Relaxed crystal structures

SrIn2Se2S2 (Cccm), relaxed in HSEsol:
{"group": "Cccm", "cell": {"a": 6.612, "b": 10.624, "c": 10.707}, "sites": [["Sr", "4a", 0, 0, 0.25], ["In", "8l", 0.0031, 0.2764, 0], ["Se", "8k", 0.25, 0.25, 0.3184], ["S", "8l", 0.2135, 0.0776, 0]]}

Sr8ZnIn14GeSe16S16 (Pm), relaxed in HSEsol:
{"group": "Pm", "cell": {"a": 13.111, "b": 10.707, "c": 10.624, "beta": 90.74}, "sites": [["Sr", "2c", 0, 0.2561, 0], ["Sr", "2c", 0.4995, 0.2561, -0.0029], ["Sr", "2c", 0.2538, 0.2578, 0.5097], ["Sr", "2c", 0.7442, 0.2565, 0.5103], ["Ge", "1a", 0.0034, 0, 0.2705], ["In", "1a", 0.5026, 0, 0.2751], ["In", "1a", 0.248, 0, 0.2354], ["In", "1a", 0.7503, 0, 0.2305], ["In", "1a", 0.4952, 0, 0.7255], ["In", "1a", 0.9958, 0, 0.7294], ["In", "1a", 0.2514, 0, 0.7792], ["In", "1a", 0.7492, 0, 0.7801], ["In", "1b", 0.5024, 0.5, 0.2842], ["In", "1b", 1.0012, 0.5, 0.2844], ["In", "1b", 0.2536, 0.5, 0.2265], ["In", "1b", 0.7514, 0.5, 0.223], ["In", "1b", 0.0013, 0.5, 0.727], ["Zn", "1b", 0.5033, 0.5, 0.7333], ["In", "1b", 0.2553, 0.5, 0.7801], ["In", "1b", 0.7416, 0.5, 0.7784], ["S", "1a", 0.0972, 0, 0.094], ["S", "1a", 0.6101, 0, 0.08], ["S", "1a", 0.1241, 0, 0.4185], ["S", "1a", 0.6447, 0, 0.4251], ["S", "1a", 0.394, 0, 0.9267], ["S", "1a", 0.8919, 0, 0.9291], ["S", "1a", 0.3501, 0, 0.5772], ["S", "1a", 0.8534, 0, 0.582], ["S", "1b", 0.3957, 0.5, 0.0835], ["S", "1b", 0.8952, 0.5, 0.0825], ["S", "1b", 0.3591, 0.5, 0.4262], ["S", "1b", 0.8569, 0.5, 0.4249], ["S", "1b", 0.1107, 0.5, 0.9247], ["S", "1b", 0.6054, 0.5, 0.928], ["S", "1b", 0.142, 0.5, 0.5805], ["S", "1b", 0.6332, 0.5, 0.585], ["Se", "2c", 0.1269, 0.3179, 0.2537], ["Se", "2c", 0.628, 0.3156, 0.2524], ["Se", "2c", 0.3818, 0.3221, 0.7499], ["Se", "2c", 0.8733, 0.3196, 0.7547], ["Se", "2c", 0.3738, 0.1817, 0.2547], ["Se", "2c", 0.8896, 0.1717, 0.2601], ["Se", "2c", 0.1238, 0.1814, 0.7558], ["Se", "2c", 0.6226, 0.1816, 0.7525]]}

Sr8CuIn14SbSe16S16 (Pm), relaxed in HSEsol:
{"group": "Pm", "cell": {"a": 13.154, "b": 10.671, "c": 10.625, "beta": 90.38}, "sites": [["Sr", "2c", 0, 0.252, 0], ["Sr", "2c", 0.491, 0.2483, 0.0108], ["Sr", "2c", 0.2506, 0.2466, 0.4963], ["Sr", "2c", 0.7407, 0.2503, 0.5121], ["Sb", "1a", 0.0086, 0, 0.2811], ["In", "1a", 0.487, 0, 0.2816], ["Cu", "1a", 0.2645, 0, 0.1823], ["In", "1a", 0.7389, 0, 0.2344], ["In", "1a", 0.4937, 0, 0.7292], ["In", "1a", 0.9951, 0, 0.7191], ["In", "1a", 0.2487, 0, 0.7793], ["In", "1a", 0.7466, 0, 0.7876], ["In", "1b", 0.497, 0.5, 0.2815], ["In", "1b", 0.9971, 0.5, 0.2845], ["In", "1b", 0.2502, 0.5, 0.2286], ["In", "1b", 0.7499, 0.5, 0.229], ["In", "1b", -0.0027, 0.5, 0.722], ["In", "1b", 0.4978, 0.5, 0.7324], ["In", "1b", 0.2442, 0.5, 0.7751], ["In", "1b", 0.7449, 0.5, 0.7861], ["S", "1a", 0.1082, 0, 0.0995], ["S", "1a", 0.6025, 0, 0.0833], ["S", "1a", 0.1083, 0, 0.4591], ["S", "1a", 0.6352, 0, 0.4284], ["S", "1a", 0.3891, 0, 0.9275], ["S", "1a", 0.8935, 0, 0.9264], ["S", "1a", 0.3517, 0, 0.5796], ["S", "1a", 0.8455, 0, 0.5844], ["S", "1b", 0.3912, 0.5, 0.0823], ["S", "1b", 0.8909, 0.5, 0.083], ["S", "1b", 0.3556, 0.5, 0.4281], ["S", "1b", 0.8549, 0.5, 0.4295], ["S", "1b", 0.1035, 0.5, 0.9225], ["S", "1b", 0.6036, 0.5, 0.9315], ["S", "1b", 0.1386, 0.5, 0.5759], ["S", "1b", 0.6388, 0.5, 0.5854], ["Se", "2c", 0.1215, 0.3176, 0.2525], ["Se", "2c", 0.6259, 0.3164, 0.2555], ["Se", "2c", 0.3709, 0.3175, 0.7537], ["Se", "2c", 0.8712, 0.3178, 0.7551], ["Se", "2c", 0.3643, 0.1805, 0.2489], ["Se", "2c", 0.8785, 0.1754, 0.2586], ["Se", "2c", 0.1222, 0.1822, 0.7552], ["Se", "2c", 0.6196, 0.1825, 0.7595]]}

Sr8AgIn14SbSe16S16 (Pm), relaxed in HSEsol:
{"group": "Pm", "cell": {"a": 13.212, "b": 10.676, "c": 10.62, "beta": 90.11}, "sites": [["Sr", "2c", 0, 0.2535, 0], ["Sr", "2c", 0.4958, 0.2492, 0.0116], ["Sr", "2c", 0.2532, 0.2472, 0.4969], ["Sr", "2c", 0.7441, 0.2504, 0.5118], ["Sb", "1a", 0.0086, 0, 0.281], ["In", "1a", 0.493, 0, 0.2854], ["Ag", "1a", 0.2726, 0, 0.1666], ["In", "1a", 0.7419, 0, 0.233], ["In", "1a", 0.4948, 0, 0.7283], ["In", "1a", 0.996, 0, 0.7226], ["In", "1a", 0.25, 0, 0.7807], ["In", "1a", 0.7471, 0, 0.7852], ["In", "1b", 0.501, 0.5, 0.2826], ["In", "1b", 1.0021, 0.5, 0.2848], ["In", "1b", 0.2544, 0.5, 0.2293], ["In", "1b", 0.7554, 0.5, 0.2316], ["In", "1b", -0.0004, 0.5, 0.7213], ["In", "1b", 0.5, 0.5, 0.7319], ["In", "1b", 0.2464, 0.5, 0.775], ["In", "1b", 0.747, 0.5, 0.7846], ["S", "1a", 0.098, 0, 0.0912], ["S", "1a", 0.6055, 0, 0.0838], ["S", "1a", 0.1114, 0, 0.4552], ["S", "1a", 0.641, 0, 0.4296], ["S", "1a", 0.3905, 0, 0.9284], ["S", "1a", 0.891, 0, 0.9262], ["S", "1a", 0.3524, 0, 0.5809], ["S", "1a", 0.8496, 0, 0.5843], ["S", "1b", 0.3957, 0.5, 0.0834], ["S", "1b", 0.8955, 0.5, 0.0842], ["S", "1b", 0.3586, 0.5, 0.4286], ["S", "1b", 0.8605, 0.5, 0.431], ["S", "1b", 0.1051, 0.5, 0.9214], ["S", "1b", 0.6058, 0.5, 0.9302], ["S", "1b", 0.1415, 0.5, 0.576], ["S", "1b", 0.6415, 0.5, 0.5848], ["Se", "2c", 0.126, 0.3174, 0.2514], ["Se", "2c", 0.6313, 0.3177, 0.2557], ["Se", "2c", 0.3731, 0.3179, 0.7544], ["Se", "2c", 0.8734, 0.3181, 0.7547], ["Se", "2c", 0.3794, 0.1892, 0.2581], ["Se", "2c", 0.8802, 0.176, 0.2593], ["Se", "2c", 0.1236, 0.1816, 0.7565], ["Se", "2c", 0.6204, 0.1823, 0.7576]]}

Sr8CuIn14PSe16S16 (Pm), relaxed in HSEsol:
{"group": "Pm", "cell": {"a": 13.116, "b": 10.683, "c": 10.594, "beta": 90.73}, "sites": [["Sr", "2c", 0, 0.2514, 0], ["Sr", "2c", 0.4925, 0.2482, 0.0067], ["Sr", "2c", 0.2512, 0.2482, 0.4915], ["Sr", "2c", 0.7432, 0.2494, 0.5087], ["P", "1a", 0.0063, 0, 0.2777], ["In", "1a", 0.4901, 0, 0.2745], ["Cu", "1a", 0.257, 0, 0.1979], ["In", "1a", 0.7454, 0, 0.2313], ["In", "1a", 0.4928, 0, 0.7227], ["In", "1a", 0.9924, 0, 0.7206], ["In", "1a", 0.2485, 0, 0.7749], ["In", "1a", 0.7446, 0, 0.7853], ["In", "1b", 0.5002, 0.5, 0.2796], ["In", "1b", 1.0009, 0.5, 0.2827], ["In", "1b", 0.2529, 0.5, 0.2238], ["In", "1b", 0.752, 0.5, 0.2257], ["In", "1b", 0.9978, 0.5, 0.7191], ["In", "1b", 0.4982, 0.5, 0.7268], ["In", "1b", 0.2447, 0.5, 0.7726], ["In", "1b", 0.7457, 0.5, 0.7827], ["S", "1a", 0.0957, 0, 0.1213], ["S", "1a", 0.608, 0, 0.0787], ["S", "1a", 0.0908, 0, 0.4346], ["S", "1a", 0.6383, 0, 0.4229], ["S", "1a", 0.3908, 0, 0.9224], ["S", "1a", 0.8917, 0, 0.9264], ["S", "1a", 0.3487, 0, 0.5734], ["S", "1a", 0.8441, 0, 0.5835], ["S", "1b", 0.3944, 0.5, 0.0787], ["S", "1b", 0.8927, 0.5, 0.0802], ["S", "1b", 0.3586, 0.5, 0.4255], ["S", "1b", 0.858, 0.5, 0.4267], ["S", "1b", 0.1046, 0.5, 0.9203], ["S", "1b", 0.6044, 0.5, 0.9274], ["S", "1b", 0.1385, 0.5, 0.572], ["S", "1b", 0.6396, 0.5, 0.5804], ["Se", "2c", 0.125, 0.3181, 0.2481], ["Se", "2c", 0.6286, 0.3159, 0.2518], ["Se", "2c", 0.3711, 0.3176, 0.7499], ["Se", "2c", 0.8719, 0.3177, 0.753], ["Se", "2c", 0.3648, 0.1792, 0.2448], ["Se", "2c", 0.8941, 0.163, 0.262], ["Se", "2c", 0.1211, 0.1813, 0.7509], ["Se", "2c", 0.6184, 0.183, 0.7537]]}

LiSr8In14SbSe16S16 (Pm), relaxed in HSEsol:
{"group": "Pm", "cell": {"a": 13.171, "b": 10.704, "c": 10.624, "beta": 90.2}, "sites": [["Sr", "2c", 0, 0.253, 0], ["Sr", "2c", 0.4928, 0.2481, 0.0128], ["Sr", "2c", 0.2542, 0.2502, 0.4983], ["Sr", "2c", 0.7419, 0.2503, 0.5121], ["Sb", "1a", 0.0075, 0, 0.2764], ["In", "1a", 0.4885, 0, 0.2824], ["Li", "1a", 0.2561, 0, 0.2228], ["In", "1a", 0.7396, 0, 0.2336], ["In", "1a", 0.4927, 0, 0.7292], ["In", "1a", 0.9939, 0, 0.7261], ["In", "1a", 0.2481, 0, 0.7807], ["In", "1a", 0.7455, 0, 0.7841], ["In", "1b", 0.4999, 0.5, 0.2831], ["In", "1b", 1.0002, 0.5, 0.2849], ["In", "1b", 0.2531, 0.5, 0.2298], ["In", "1b", 0.7533, 0.5, 0.2306], ["In", "1b", -0.0019, 0.5, 0.7224], ["In", "1b", 0.4988, 0.5, 0.7334], ["In", "1b", 0.2452, 0.5, 0.7765], ["In", "1b", 0.7457, 0.5, 0.7857], ["S", "1a", 0.1011, 0, 0.0917], ["S", "1a", 0.6038, 0, 0.0829], ["S", "1a", 0.123, 0, 0.4393], ["S", "1a", 0.6373, 0, 0.4281], ["S", "1a", 0.3893, 0, 0.9277], ["S", "1a", 0.8889, 0, 0.9272], ["S", "1a", 0.3501, 0, 0.5806], ["S", "1a", 0.8496, 0, 0.5834], ["S", "1b", 0.3945, 0.5, 0.084], ["S", "1b", 0.894, 0.5, 0.0841], ["S", "1b", 0.3578, 0.5, 0.4295], ["S", "1b", 0.8582, 0.5, 0.4307], ["S", "1b", 0.1037, 0.5, 0.9227], ["S", "1b", 0.6047, 0.5, 0.9315], ["S", "1b", 0.1403, 0.5, 0.5772], ["S", "1b", 0.6398, 0.5, 0.5856], ["Se", "2c", 0.1246, 0.318, 0.2526], ["Se", "2c", 0.6295, 0.3175, 0.2559], ["Se", "2c", 0.3719, 0.318, 0.756], ["Se", "2c", 0.872, 0.3183, 0.7553], ["Se", "2c", 0.3731, 0.1866, 0.2564], ["Se", "2c", 0.8791, 0.1757, 0.2592], ["Se", "2c", 0.1215, 0.1815, 0.7547], ["Se", "2c", 0.6189, 0.1821, 0.7573]]}
